Relaxed structures from a DFT study of interstitial Li at the 90° Shockley partial in Ge (Fd-3m)

They can include metastable forms and reference structures, such as a clean host or a free molecule. Learned potentials proposed many of the starting structures, and made any amorphous part.

The defect in the dipole's cell (Ge576Li), relaxed in r2SCAN:
577
Lattice="19.6782 -19.7375 0.0104 21.9969 19.7375 -0.0297 0 0 16.0607" pbc="T T T"
Ge 20.508 -16.855 0.015
Ge 22.788 -16.017 0.013
Ge 15.739 -13.562 0.013
Ge 22.696 -13.559 0.01
Ge 18.056 -12.735 0.014
Ge 24.975 -12.693 0.007
Ge 11.01 -10.288 0.014
Ge 18.021 -10.269 0.01
Ge 24.947 -10.251 0.003
Ge 20.343 -9.452 0.008
Ge 20.37 -6.99 0.008
Ge 27.267 -6.996 -0.005
Ge 15.731 -6.158 0.003
Ge 22.694 -6.17 0.005
Ge 29.576 -6.2 0.018
Ge 8.613 -6.141 0.007
Ge 29.611 -3.754 0.026
Ge 15.831 -3.688 0.003
Ge 22.791 -3.71 0.006
Ge 3.828 -2.876 0.018
Ge 18.203 -2.879 0.003
Ge 25.125 -2.9 -0.003
Ge 18.517 -0.427 0.009
Ge 1.13 0.416 0.031
Ge 20.85 0.42 -0.011
Ge 35.536 2.823 0.008
Ge 7.673 2.918 -0.006
Ge 21.147 2.871 -0.002
Ge 14.356 3.019 0.015
Ge 30.623 3.64 0.044
Ge 23.493 3.706 -0.004
Ge 37.838 3.71 -0.002
Ge 16.659 3.764 0.002
Ge 30.648 6.137 0.008
Ge 16.72 6.2 0.005
Ge 23.607 6.167 -0.004
Ge 33.011 6.943 -0.011
Ge 19.026 7.005 -0.003
Ge 25.948 6.979 -0.002
Ge 25.982 9.449 -0.005
Ge 12.159 9.455 -0.014
Ge 19.048 9.453 0
Ge 14.459 10.25 0.023
Ge 21.35 10.282 -0.009
Ge 28.314 10.266 0.005
Ge 21.316 12.738 -0.011
Ge 28.29 12.744 -0.009
Ge 16.724 13.499 -0.015
Ge 23.62 13.565 -0.014
Ge 23.523 16.025 -0.014
Ge 18.899 16.832 -0.015
Ge 3.496 -0.413 0.08
Ge 7.949 0.451 0.07
Ge 14.436 12.681 0.057
Ge 31.926 -3.006 0.151
Ge 13.924 0.641 0.273
Ge 32.526 -0.679 0.692
Ge 11.604 0.649 1.302
Ge 34.828 -0.636 1.734
Ge 11.042 3.001 1.84
Ge 12.198 -6.08 1.943
Ge 12.233 -3.576 1.872
Ge 8.716 7.066 1.937
Ge 17.053 -16.854 2.024
Ge 19.345 -16.013 2.025
Ge 19.237 -13.556 2.019
Ge 26.124 -13.526 1.999
Ge 14.511 -12.789 2.02
Ge 21.539 -12.731 2.015
Ge 14.505 -10.293 2.01
Ge 21.503 -10.275 2.012
Ge 28.376 -10.25 1.982
Ge 16.843 -9.46 2.02
Ge 30.69 -9.498 2.002
Ge 9.84 -9.432 2.025
Ge 23.806 -9.441 2.013
Ge 30.683 -7.08 2.011
Ge 16.874 -6.981 2.022
Ge 23.831 -6.991 2.012
Ge 9.844 -6.923 2.01
Ge 19.219 -6.17 2.018
Ge 26.141 -6.176 2.005
Ge 5.032 -3.686 2.031
Ge 19.322 -3.703 2.022
Ge 26.23 -3.722 2.009
Ge 35.226 -3.03 2.011
Ge 21.67 -2.877 2.013
Ge 28.544 -2.922 2.04
Ge 7.353 -2.825 2.042
Ge 14.676 -2.815 1.99
Ge 28.795 -0.459 1.966
Ge 21.951 -0.422 1.993
Ge 17.49 0.425 2.039
Ge 24.317 0.415 1.956
Ge 39.375 0.42 1.992
Ge 4.266 2.887 2.014
Ge 17.717 2.881 2.014
Ge 24.647 2.866 1.992
Ge 34.186 3.539 2.002
Ge 20.038 3.706 2.01
Ge 27.041 3.656 2.004
Ge 6.51 3.769 1.98
Ge 13.271 3.897 1.997
Ge 27.125 6.137 1.995
Ge 34.167 6.061 1.995
Ge 20.145 6.163 2.005
Ge 13.298 6.302 2.01
Ge 29.486 6.932 2.045
Ge 15.608 7.033 2.014
Ge 22.464 6.997 2.004
Ge 29.508 9.436 2.01
Ge 15.612 9.459 2.026
Ge 22.499 9.458 2.002
Ge 17.904 10.277 2.008
Ge 24.82 10.282 2
Ge 17.868 12.72 2.007
Ge 24.795 12.749 1.998
Ge 20.154 13.554 1.999
Ge 27.115 13.583 2
Ge 20.054 16.004 1.993
Ge 22.331 16.847 1.992
Ge 22.022 19.309 2.003
Ge 32.973 -6.293 2.105
Ge 15.177 -0.385 2.084
Ge 4.67 0.436 2.087
Ge 31.725 2.765 2.114
Ge 32.961 -3.87 2.163
Ge 7.084 -0.354 2.195
Ge 31.121 0.335 2.442
Ge 11.742 -0.357 3.606
Ge 35.77 0.357 3.842
Ge 11.129 -2.764 3.909
Ge 38.182 -0.441 3.939
Ge 27.66 0.389 3.945
Ge 9.887 3.854 3.861
Ge 9.872 6.277 3.921
Ge 20.516 -16.85 4.032
Ge 22.794 -16.009 4.032
Ge 15.731 -13.582 4.022
Ge 22.691 -13.559 4.024
Ge 18.051 -12.749 4.024
Ge 24.978 -12.729 4.017
Ge 11.008 -10.299 4.026
Ge 18.022 -10.282 4.022
Ge 24.938 -10.286 4.016
Ge 20.344 -9.461 4.02
Ge 27.231 -9.469 3.998
Ge 13.337 -9.427 4.01
Ge 20.374 -6.999 4.019
Ge 27.232 -7.043 4.011
Ge 13.351 -6.923 3.984
Ge 29.541 -6.312 4.014
Ge 22.694 -6.169 4.018
Ge 8.681 -6.054 4.029
Ge 15.713 -6.13 4.028
Ge 29.568 -3.907 4.028
Ge 36.338 -3.778 4.047
Ge 22.796 -3.712 4.014
Ge 15.786 -3.648 4.035
Ge 8.67 -3.533 4.021
Ge 3.799 -2.885 4.029
Ge 18.18 -2.864 4.032
Ge 25.118 -2.889 4.011
Ge 3.477 -0.421 4.035
Ge 25.348 -0.433 3.986
Ge 1.151 0.426 4.012
Ge 20.866 0.416 4.038
Ge 28.164 2.816 4.037
Ge 35.495 2.827 3.985
Ge 14.294 2.909 3.98
Ge 21.161 2.871 4.013
Ge 7.622 3.017 4.014
Ge 16.605 3.712 4.017
Ge 23.508 3.702 4.005
Ge 37.817 3.688 3.992
Ge 16.699 6.165 4.019
Ge 23.619 6.169 4.005
Ge 33.002 6.929 4.013
Ge 19.008 6.983 4.012
Ge 25.963 6.984 4.002
Ge 12.159 7.07 4.015
Ge 19.037 9.434 4.01
Ge 12.152 9.488 4.022
Ge 26.001 9.463 4.001
Ge 14.466 10.24 4.042
Ge 21.339 10.271 4.011
Ge 28.339 10.299 4.012
Ge 21.307 12.728 4.008
Ge 28.338 12.794 4.001
Ge 16.721 13.518 4.025
Ge 23.609 13.554 4.004
Ge 23.503 16.011 3.999
Ge 18.903 16.845 3.999
Ge 18.495 -0.412 4.087
Ge 14.034 0.448 4.062
Ge 30.65 6.082 4.076
Ge 14.452 12.661 4.079
Ge 31.801 -3.02 4.182
Ge 30.605 3.577 4.15
Ge 8.05 0.628 4.299
Ge 31.231 -0.676 4.749
Ge 10.36 0.64 5.34
Ge 28.906 -0.648 5.756
Ge 39.353 0.411 5.945
Ge 10.921 2.981 5.869
Ge 17.022 -16.863 6.035
Ge 19.324 -16.027 6.037
Ge 19.225 -13.567 6.036
Ge 26.123 -13.511 6.039
Ge 14.556 -12.74 6.029
Ge 21.529 -12.742 6.033
Ge 14.528 -10.262 6.014
Ge 21.492 -10.286 6.031
Ge 28.384 -10.26 6.001
Ge 23.795 -9.459 6.023
Ge 30.683 -9.464 6.038
Ge 9.838 -9.441 6.036
Ge 16.861 -9.446 6.027
Ge 16.89 -6.977 6.023
Ge 23.814 -7.012 6.026
Ge 30.678 -7.043 6.046
Ge 9.844 -6.935 6.031
Ge 19.231 -6.168 6.026
Ge 26.119 -6.209 6.018
Ge 12.192 -6.089 6.009
Ge 26.177 -3.773 6.022
Ge 5.016 -3.708 6.025
Ge 19.34 -3.706 6.025
Ge 12.219 -3.587 5.982
Ge 28.48 -3.028 6.009
Ge 21.686 -2.875 6.025
Ge 35.172 -2.926 6.03
Ge 7.317 -2.822 6.018
Ge 34.896 -0.46 5.957
Ge 21.984 -0.424 6.034
Ge 24.319 0.423 6.015
Ge 4.271 2.899 6.028
Ge 17.703 2.873 6.027
Ge 24.634 2.875 6.019
Ge 13.232 3.743 5.997
Ge 20.034 3.698 6.018
Ge 27.005 3.69 6.022
Ge 34.318 3.667 6.028
Ge 6.521 3.793 6.042
Ge 34.233 6.144 6.015
Ge 13.266 6.188 6.006
Ge 20.142 6.159 6.018
Ge 27.112 6.159 6.018
Ge 8.732 7.045 5.956
Ge 15.573 6.988 6.028
Ge 22.465 6.985 6.015
Ge 29.466 6.965 6.048
Ge 15.595 9.427 6.045
Ge 22.499 9.447 6.014
Ge 29.499 9.454 6.024
Ge 17.896 10.245 6.02
Ge 24.82 10.268 6.012
Ge 17.871 12.687 6.017
Ge 24.79 12.735 6.007
Ge 20.149 13.555 6.013
Ge 27.107 13.564 6.008
Ge 20.058 16.013 6.011
Ge 22.339 16.852 6.008
Ge 22.04 19.318 5.982
Ge 32.978 -6.272 6.09
Ge 32.956 -3.85 6.146
Ge 14.631 -2.814 6.068
Ge 6.804 -0.384 6.128
Ge 4.502 0.433 6.067
Ge 17.317 0.429 6.097
Ge 31.995 2.8 6.135
Ge 14.892 -0.346 6.201
Ge 32.623 0.392 6.438
Ge 10.227 -0.389 7.617
Ge 10.85 -2.801 7.914
Ge 27.94 0.348 7.858
Ge 36.041 0.382 7.929
Ge 9.889 3.841 7.91
Ge 20.507 -16.855 8.046
Ge 22.788 -16.017 8.044
Ge 15.737 -13.564 8.044
Ge 22.695 -13.56 8.04
Ge 18.055 -12.735 8.045
Ge 24.974 -12.693 8.038
Ge 11.01 -10.293 8.045
Ge 18.022 -10.268 8.04
Ge 24.947 -10.252 8.034
Ge 13.346 -9.452 8.024
Ge 20.344 -9.45 8.039
Ge 27.248 -9.435 8.009
Ge 13.377 -6.964 8
Ge 20.373 -6.988 8.039
Ge 27.267 -6.996 8.026
Ge 15.731 -6.157 8.033
Ge 22.697 -6.165 8.035
Ge 29.573 -6.195 8.048
Ge 8.613 -6.142 8.037
Ge 36.325 -3.8 8.012
Ge 8.527 -3.665 8.027
Ge 15.832 -3.688 8.034
Ge 22.802 -3.703 8.036
Ge 3.828 -2.876 8.048
Ge 18.204 -2.878 8.033
Ge 25.133 -2.879 8.027
Ge 18.521 -0.426 8.039
Ge 25.516 -0.435 7.96
Ge 38.343 -0.437 7.987
Ge 20.855 0.418 8.019
Ge 28.21 2.815 7.984
Ge 35.529 2.82 8.035
Ge 7.673 2.918 8.025
Ge 21.15 2.87 8.029
Ge 14.356 3.019 8.046
Ge 23.496 3.703 8.027
Ge 37.83 3.708 8.027
Ge 16.659 3.765 8.033
Ge 30.652 6.092 8.039
Ge 16.72 6.2 8.036
Ge 23.609 6.165 8.026
Ge 9.865 6.263 7.965
Ge 33 6.939 8.019
Ge 12.163 7.036 8.009
Ge 19.025 7.006 8.028
Ge 25.95 6.977 8.027
Ge 25.983 9.447 8.024
Ge 12.158 9.457 8.017
Ge 19.048 9.453 8.03
Ge 21.35 10.282 8.022
Ge 28.315 10.264 8.034
Ge 21.316 12.738 8.019
Ge 28.29 12.742 8.021
Ge 16.721 13.504 8.014
Ge 23.62 13.565 8.017
Ge 23.523 16.025 8.016
Ge 18.895 16.834 8.015
Ge 29.609 -3.75 8.057
Ge 3.496 -0.413 8.111
Ge 1.13 0.416 8.062
Ge 7.95 0.451 8.101
Ge 30.62 3.59 8.065
Ge 14.458 10.251 8.053
Ge 14.434 12.683 8.087
Ge 31.918 -2.986 8.183
Ge 13.923 0.642 8.304
Ge 32.482 -0.645 8.712
Ge 11.603 0.65 9.333
Ge 34.791 -0.635 9.753
Ge 12.233 -3.576 9.902
Ge 11.042 3.002 9.87
Ge 19.236 -13.557 10.049
Ge 26.125 -13.526 10.029
Ge 14.508 -12.79 10.049
Ge 21.538 -12.732 10.046
Ge 14.504 -10.294 10.04
Ge 21.503 -10.275 10.042
Ge 28.377 -10.249 10.012
Ge 30.689 -9.495 10.033
Ge 23.805 -9.441 10.043
Ge 30.682 -7.077 10.039
Ge 23.831 -6.99 10.041
Ge 9.845 -6.924 10.04
Ge 19.219 -6.169 10.048
Ge 26.141 -6.173 10.034
Ge 12.197 -6.08 9.973
Ge 26.232 -3.72 10.036
Ge 35.221 -3.023 10.039
Ge 21.673 -2.875 10.04
Ge 14.676 -2.814 10.019
Ge 28.804 -0.455 9.993
Ge 21.964 -0.421 10.021
Ge 24.336 0.408 9.968
Ge 39.371 0.419 10.017
Ge 4.266 2.887 10.044
Ge 17.717 2.881 10.044
Ge 24.655 2.861 10.021
Ge 34.175 3.537 10.029
Ge 20.038 3.706 10.039
Ge 27.047 3.651 10.013
Ge 6.51 3.77 10.01
Ge 13.271 3.898 10.027
Ge 27.128 6.132 10.022
Ge 34.165 6.059 10.02
Ge 20.145 6.163 10.035
Ge 13.298 6.303 10.04
Ge 15.608 7.033 10.044
Ge 22.464 6.996 10.032
Ge 8.716 7.067 9.967
Ge 29.508 9.432 10.039
Ge 22.499 9.458 10.032
Ge 17.904 10.278 10.037
Ge 24.82 10.281 10.03
Ge 17.868 12.721 10.035
Ge 24.796 12.748 10.028
Ge 20.153 13.554 10.029
Ge 27.115 13.583 10.029
Ge 20.053 16.005 10.021
Ge 22.331 16.847 10.022
Ge 22.019 19.309 10.032
Ge 17.049 -16.855 10.053
Ge 19.343 -16.014 10.055
Ge 16.842 -9.46 10.05
Ge 9.839 -9.433 10.053
Ge 16.875 -6.981 10.052
Ge 32.97 -6.287 10.132
Ge 5.032 -3.686 10.061
Ge 19.325 -3.702 10.051
Ge 28.542 -2.915 10.073
Ge 7.353 -2.825 10.072
Ge 15.177 -0.385 10.113
Ge 4.671 0.436 10.117
Ge 17.49 0.425 10.068
Ge 31.716 2.767 10.134
Ge 29.489 6.928 10.061
Ge 15.612 9.46 10.055
Ge 32.957 -3.864 10.187
Ge 7.085 -0.354 10.225
Ge 31.094 0.364 10.435
Ge 11.742 -0.357 11.636
Ge 35.767 0.354 11.849
Ge 11.129 -2.763 11.939
Ge 9.887 3.855 11.892
Ge 24.979 -12.727 12.047
Ge 24.939 -10.284 12.045
Ge 27.232 -9.467 12.028
Ge 13.336 -9.426 12.039
Ge 20.374 -6.999 12.049
Ge 27.233 -7.04 12.039
Ge 13.351 -6.922 12.014
Ge 29.543 -6.309 12.045
Ge 22.694 -6.168 12.047
Ge 22.796 -3.712 12.043
Ge 25.118 -2.888 12.038
Ge 25.347 -0.433 12.012
Ge 38.181 -0.441 11.966
Ge 1.15 0.426 12.04
Ge 27.657 0.39 11.966
Ge 35.493 2.825 12.006
Ge 14.294 2.909 12.01
Ge 21.161 2.871 12.042
Ge 7.622 3.017 12.044
Ge 16.605 3.712 12.047
Ge 23.508 3.701 12.028
Ge 37.815 3.687 12.022
Ge 16.699 6.165 12.049
Ge 23.619 6.168 12.033
Ge 9.872 6.277 11.951
Ge 33.001 6.93 12.037
Ge 19.008 6.984 12.041
Ge 25.963 6.983 12.026
Ge 12.159 7.071 12.045
Ge 19.037 9.434 12.04
Ge 26.001 9.463 12.031
Ge 21.339 10.271 12.04
Ge 28.338 10.299 12.038
Ge 21.307 12.728 12.037
Ge 28.337 12.795 12.031
Ge 23.609 13.554 12.033
Ge 23.503 16.011 12.028
Ge 18.903 16.845 12.028
Ge 20.516 -16.85 12.061
Ge 22.794 -16.009 12.061
Ge 15.73 -13.582 12.05
Ge 22.692 -13.559 12.053
Ge 18.05 -12.749 12.054
Ge 11.008 -10.298 12.055
Ge 18.022 -10.283 12.051
Ge 20.344 -9.461 12.05
Ge 8.681 -6.054 12.058
Ge 15.713 -6.129 12.057
Ge 29.568 -3.902 12.056
Ge 36.339 -3.779 12.068
Ge 15.787 -3.648 12.064
Ge 8.67 -3.533 12.051
Ge 3.799 -2.885 12.059
Ge 18.18 -2.864 12.06
Ge 3.477 -0.422 12.065
Ge 18.496 -0.411 12.115
Ge 14.035 0.448 12.091
Ge 20.866 0.417 12.061
Ge 28.163 2.817 12.054
Ge 30.647 6.089 12.099
Ge 12.152 9.489 12.052
Ge 14.466 10.241 12.071
Ge 14.451 12.661 12.104
Ge 16.721 13.517 12.053
Ge 31.8 -3.014 12.209
Ge 30.602 3.586 12.165
Ge 8.05 0.628 12.329
Ge 31.249 -0.655 12.734
Ge 10.36 0.64 13.37
Ge 28.907 -0.642 13.778
Ge 10.922 2.981 13.899
Ge 14.527 -10.262 14.044
Ge 28.384 -10.259 14.031
Ge 26.122 -6.206 14.048
Ge 12.192 -6.088 14.038
Ge 26.18 -3.769 14.048
Ge 12.219 -3.586 14.012
Ge 28.486 -3.024 14.042
Ge 7.317 -2.821 14.048
Ge 34.946 -0.471 13.985
Ge 24.3 0.429 14.027
Ge 39.354 0.411 13.972
Ge 24.627 2.88 14.047
Ge 13.232 3.742 14.027
Ge 20.033 3.699 14.047
Ge 26.998 3.694 14.033
Ge 34.232 6.146 14.041
Ge 13.267 6.187 14.036
Ge 20.142 6.16 14.048
Ge 27.107 6.163 14.047
Ge 8.732 7.046 13.986
Ge 22.465 6.986 14.043
Ge 22.498 9.448 14.044
Ge 17.896 10.244 14.049
Ge 24.82 10.268 14.041
Ge 17.872 12.686 14.045
Ge 24.79 12.735 14.037
Ge 20.149 13.554 14.043
Ge 27.107 13.564 14.037
Ge 20.059 16.012 14.039
Ge 22.34 16.852 14.037
Ge 22.041 19.318 14.011
Ge 17.023 -16.863 14.064
Ge 19.326 -16.027 14.067
Ge 19.226 -13.566 14.066
Ge 26.123 -13.51 14.069
Ge 14.557 -12.741 14.059
Ge 21.53 -12.741 14.063
Ge 21.493 -10.285 14.061
Ge 23.796 -9.458 14.053
Ge 30.684 -9.464 14.068
Ge 9.838 -9.439 14.064
Ge 16.861 -9.447 14.057
Ge 16.888 -6.978 14.053
Ge 23.815 -7.01 14.055
Ge 30.68 -7.044 14.075
Ge 9.844 -6.934 14.061
Ge 32.981 -6.275 14.118
Ge 19.23 -6.169 14.056
Ge 5.016 -3.708 14.055
Ge 19.337 -3.708 14.054
Ge 21.683 -2.877 14.053
Ge 35.179 -2.94 14.059
Ge 14.631 -2.814 14.098
Ge 21.972 -0.425 14.062
Ge 4.501 0.433 14.097
Ge 17.317 0.429 14.125
Ge 31.999 2.817 14.149
Ge 4.272 2.9 14.058
Ge 17.702 2.873 14.057
Ge 34.332 3.667 14.059
Ge 6.521 3.793 14.072
Ge 15.574 6.988 14.058
Ge 29.459 6.974 14.065
Ge 15.595 9.427 14.075
Ge 29.497 9.462 14.054
Ge 32.957 -3.853 14.167
Ge 6.804 -0.384 14.158
Ge 14.892 -0.346 14.231
Ge 32.672 0.376 14.426
Ge 10.227 -0.389 15.647
Li 30.434 0.912 15.844
Ge 10.85 -2.8 15.945
Ge 27.841 0.337 15.898
Ge 9.889 3.841 15.94
Ge 27.249 -9.436 16.039
Ge 13.377 -6.963 16.03
Ge 36.33 -3.804 16.044
Ge 25.438 -0.452 15.993
Ge 38.357 -0.438 16.02
Ge 36.057 0.388 15.964
Ge 28.175 2.832 16.017
Ge 9.865 6.262 15.995
Ge 12.164 7.035 16.039
Ge 13.348 -9.45 16.055
Ge 8.527 -3.665 16.057
